Relaxed structures: F-43m AlAs(100) on I-42m Cu2CdSnS4(001)

2 cells of AlAs(100) on 1 of Cu2CdSnS4(001), with [001] along [100]; the film is strained by −1.9% and −1.9% in the plane and +1.9% along its normal. The learned potential PET-MAD placed the film on the substrate, for up to three pairs of terminations. DFT then relaxed up to 6 Å on each side of the interface, with the rest of the substrate held and the rest of the film rigid, and the same atoms of each slab alone.

The interface (14 Al, 14 As, 5 Cd, 10 Cu, 20 S and 5 Sn atoms), relaxed in r2SCAN+rVV10:
68
Lattice="5.559 0 0 0 5.559 0 0 0 60.48" pbc="T T F"
Cu 0.001 2.786 7.83
S 4.006 1.345 7.909
S 1.565 4.215 7.909
Cd 0.002 0 9.415
Sn 2.784 2.78 9.444
S 1.438 1.434 10.971
S 4.131 4.121 10.971
Cu 0.003 2.775 12.146
Cu 2.784 5.553 12.143
S 4.217 1.342 13.343
S 1.342 4.217 13.343
Sn 0 0 14.863
Cd 2.78 2.78 14.863
S 1.342 1.342 16.382
S 4.217 4.217 16.382
Cu 2.78 0 17.577
Cu 0 2.78 17.577
S 4.122 1.437 18.771
S 1.437 4.122 18.771
Cd 0 0 20.291
Sn 2.78 2.78 20.291
S 1.437 1.437 21.811
S 4.122 4.122 21.811
Cu 2.78 0 23.005
Cu 0 2.78 23.005
S 4.217 1.342 24.199
S 1.342 4.217 24.199
Sn 0 0 25.719
Cd 2.78 2.78 25.719
S 1.342 1.342 27.239
S 4.217 4.217 27.239
Cu 5.558 2.777 28.437
Cu 2.778 5.556 28.408
S 4.103 1.43 29.609
S 1.444 4.134 29.611
Cd 5.547 5.557 31.095
Sn 2.769 2.779 31.156
S 1.374 1.418 32.673
S 4.148 4.152 32.675
Cu 2.759 0.004 33.879
Al 5.539 2.784 34.1
As 4.106 1.319 35.27
As 1.413 4.247 35.271
Al 5.537 0.002 36.73
Al 2.758 2.781 36.694
As 1.376 1.396 38.155
As 4.14 4.167 38.155
Al 2.758 0.001 39.597
Al 5.537 2.781 39.594
As 4.148 1.39 41.037
As 1.369 4.169 41.037
Al 5.538 0 42.48
Al 2.759 2.779 42.48
As 1.369 1.39 43.924
As 4.148 4.169 43.924
Al 2.759 0 45.367
Al 5.538 2.779 45.367
As 4.148 1.39 46.811
As 1.369 4.169 46.811
Al 5.538 0 48.254
Al 2.759 2.779 48.254
As 1.377 1.4 49.692
As 4.138 4.159 49.687
Al 5.532 2.778 51.166
Al 2.756 5.554 51.165
Al 2.743 2.769 52.537
As 4.366 1.164 52.665
As 1.139 4.393 52.666

The strained slab of F-43m AlAs(100) alone (14 Al and 14 As atoms), relaxed in r2SCAN+rVV10:
28
Lattice="5.559 0 0 0 5.559 0 0 0 30.72" pbc="T T F"
As 3.922 1.166 6.604
Al 5.532 2.779 6.644
As 1.586 4.39 6.604
Al 2.754 2.779 8.124
Al 5.534 5.558 8.124
As 1.358 1.396 9.592
As 4.154 4.159 9.592
Al 5.535 2.776 11.039
Al 2.755 5.556 11.025
As 4.146 1.385 12.472
As 1.367 4.165 12.472
Al 2.756 2.775 13.916
Al 5.536 5.554 13.916
As 1.367 1.385 15.359
As 4.146 4.165 15.359
Al 5.536 2.775 16.803
Al 2.756 5.554 16.803
As 4.146 1.385 18.246
As 1.367 4.165 18.246
Al 2.756 2.775 19.69
Al 5.536 5.554 19.69
As 1.375 1.395 21.128
As 4.135 4.155 21.123
Al 5.53 2.773 22.601
Al 2.754 5.55 22.601
Al 2.74 2.764 23.972
As 4.364 1.159 24.101
As 1.136 4.388 24.101

The interface (14 Al, 14 As, 5 Cd, 10 Cu, 20 S and 5 Sn atoms), relaxed in r2SCAN+rVV10:
68
Lattice="5.559 0 0 0 5.559 0 0 0 61.44" pbc="T T F"
S 4.006 1.345 6.839
Cu 0.001 2.786 6.759
S 1.565 4.215 6.839
Cd 0.002 0 8.344
Sn 2.784 2.78 8.373
S 1.438 1.434 9.901
S 4.131 4.121 9.9
Cu 0.003 2.775 11.075
Cu 2.784 5.553 11.072
S 4.217 1.342 12.273
S 1.342 4.217 12.273
Sn 0 0 13.792
Cd 2.78 2.78 13.792
S 1.342 1.342 15.312
S 4.217 4.217 15.312
Cu 2.78 0 16.506
Cu 0 2.78 16.506
S 4.122 1.437 17.701
S 1.437 4.122 17.701
Cd 0 0 19.221
Sn 2.78 2.78 19.221
S 1.437 1.437 20.74
S 4.122 4.122 20.74
Cu 2.78 0 21.935
Cu 0 2.78 21.935
S 4.217 1.342 23.129
S 1.342 4.217 23.129
Sn 0 0 24.649
Cd 2.78 2.78 24.649
S 1.342 1.342 26.169
S 4.217 4.217 26.169
Cu 2.782 0.002 27.375
Cu 0.003 2.782 27.368
S 4.131 1.436 28.539
S 1.429 4.13 28.547
Cd 0.004 0.005 30.107
Sn 2.777 2.78 30.066
S 1.518 1.397 31.593
S 4.049 4.171 31.573
Cu 5.308 2.498 32.3
As 4.258 1.157 33.962
Al 0.074 0.445 35.721
Al 3.552 2.514 35.733
As 1.791 1.504 37.076
As 4.611 4.247 37.068
Al 3.168 0.06 38.503
Al 0.414 2.871 38.553
As 4.563 1.457 39.958
As 1.802 4.254 39.981
Al 0.406 0.079 41.41
Al 3.185 2.859 41.41
As 1.796 1.469 42.853
As 4.575 4.248 42.853
Al 3.185 0.079 44.297
Al 0.406 2.859 44.297
As 4.575 1.469 45.74
As 1.796 4.248 45.74
Al 0.406 0.079 47.184
Al 3.185 2.859 47.184
As 1.796 1.469 48.627
As 4.575 4.248 48.627
Al 3.201 0.062 50.064
Al 0.388 2.874 50.069
As 4.571 1.466 51.519
As 1.795 4.251 51.519
Al 0.757 0.432 52.877
Al 2.829 2.505 52.872
As 1.756 1.508 54.681

The strained slab of F-43m AlAs(100) alone (14 Al and 14 As atoms), relaxed in r2SCAN+rVV10:
28
Lattice="5.559 0 0 0 5.559 0 0 0 34.56" pbc="T T F"
As 4.577 1.472 6.895
Al 0.044 0.439 8.684
Al 3.544 2.498 8.684
As 1.794 1.467 10.048
As 4.574 4.248 10.049
Al 3.169 0.062 11.511
Al 0.421 2.873 11.51
As 4.576 1.467 12.94
As 1.796 4.246 12.962
Al 0.406 0.076 14.39
Al 3.185 2.855 14.39
As 1.795 1.466 15.833
As 4.575 4.245 15.833
Al 3.185 0.076 17.276
Al 0.406 2.855 17.276
As 4.575 1.466 18.72
As 1.795 4.245 18.72
Al 0.406 0.076 20.163
Al 3.185 2.855 20.163
As 1.795 1.466 21.607
As 4.575 4.245 21.607
Al 3.2 0.059 23.043
Al 0.388 2.87 23.049
As 4.571 1.462 24.499
As 1.795 4.247 24.498
Al 0.756 0.428 25.857
Al 2.829 2.501 25.852
As 1.756 1.505 27.661
